Relaxed crystal structures

BaCo2(PO4)2·H2O (C2), relaxed in r2SCAN+U:
{"group": "C2", "cell": {"a": 9.245, "b": 4.891, "c": 8.328, "beta": 91.85}, "sites": [["Ba", "2a", 0, 0, 0], ["Co", "4c", 0.1674, 0.4405, 0.6475], ["H", "4c", 0.0592, 0.055, 0.4339], ["P", "4c", 0.1544, 0.508, 0.2613], ["O", "2b", 0, 0.1712, 0.5], ["O", "4c", 0.0058, 0.5588, 0.7908], ["O", "4c", 0.1795, 0.1987, 0.2547], ["O", "4c", 0.1829, 0.6328, 0.4319], ["O", "4c", 0.2444, 0.1679, 0.8465]]}

Co3(PO4)2(OH)2 (P-1), relaxed in r2SCAN+U:
{"group": "P-1", "cell": {"a": 5.09, "b": 5.338, "c": 7.398, "alpha": 67.3, "beta": 66.88, "gamma": 85.87}, "sites": [["Co", "1a", 0, 0, 0], ["Co", "1c", 0, 0.5, 0], ["Co", "1g", 0, 0.5, 0.5], ["P", "2i", 0.3607, 0.0895, 0.2547], ["O", "2i", 0.8895, 0.6564, 0.2401], ["O", "2i", 0.208, 0.1695, 0.0977], ["O", "2i", 0.6862, 0.1815, 0.1231], ["O", "2i", 0.2508, 0.2497, 0.3961], ["O", "2i", 0.3292, 0.7802, 0.3708], ["H", "2i", 0.6798, 0.6557, 0.3065]]}

CoPO4·H2O (P-1), relaxed in r2SCAN+U:
{"group": "P-1", "cell": {"a": 5.126, "b": 4.997, "c": 7.371, "alpha": 108.02, "beta": 107.88, "gamma": 99.11}, "sites": [["Co", "1e", 0.5, 0.5, 0], ["Co", "1h", 0.5, 0.5, 0.5], ["P", "2i", 0.8325, 0.1691, 0.2366], ["O", "2i", 0.1445, 0.2308, 0.3802], ["O", "2i", 0.7392, 0.8704, 0.0616], ["O", "2i", 0.8298, 0.4193, 0.1548], ["O", "2i", 0.642, 0.171, 0.3625], ["O", "2i", 0.39, 0.64, 0.2414], ["H", "2i", 0.4705, 0.8658, 0.2997], ["H", "2i", 0.1774, 0.5888, 0.192]]}

CoPO4·H2O (C2/c), no spin, relaxed in r2SCAN+U:
{"group": "C2/c", "cell": {"a": 6.45, "b": 7.588, "c": 7.023, "beta": 117.22}, "sites": [["Co", "4a", 0, 0, 0], ["H", "8f", 0.1452, 0.1993, 0.3057], ["P", "4e", 0, 0.6683, 0.25], ["O", "4e", 0, 0.1189, 0.25], ["O", "8f", 0.1194, 0.2149, 0.647], ["O", "8f", 0.1893, 0.4437, 0.921]]}

Co2O(PO4) (Imma), relaxed in r2SCAN+U:
{"group": "Imma", "cell": {"a": 5.364, "b": 5.369, "c": 11.955}, "sites": [["Co", "4a", 0, 0, 0], ["Co", "4c", 0.25, 0.25, 0.25], ["P", "4e", 0, 0.25, 0.6236], ["O", "4e", 0, 0.25, 0.1309], ["O", "8h", 0, 0.0089, 0.6938], ["O", "8i", 0.2393, 0.25, 0.5541]]}
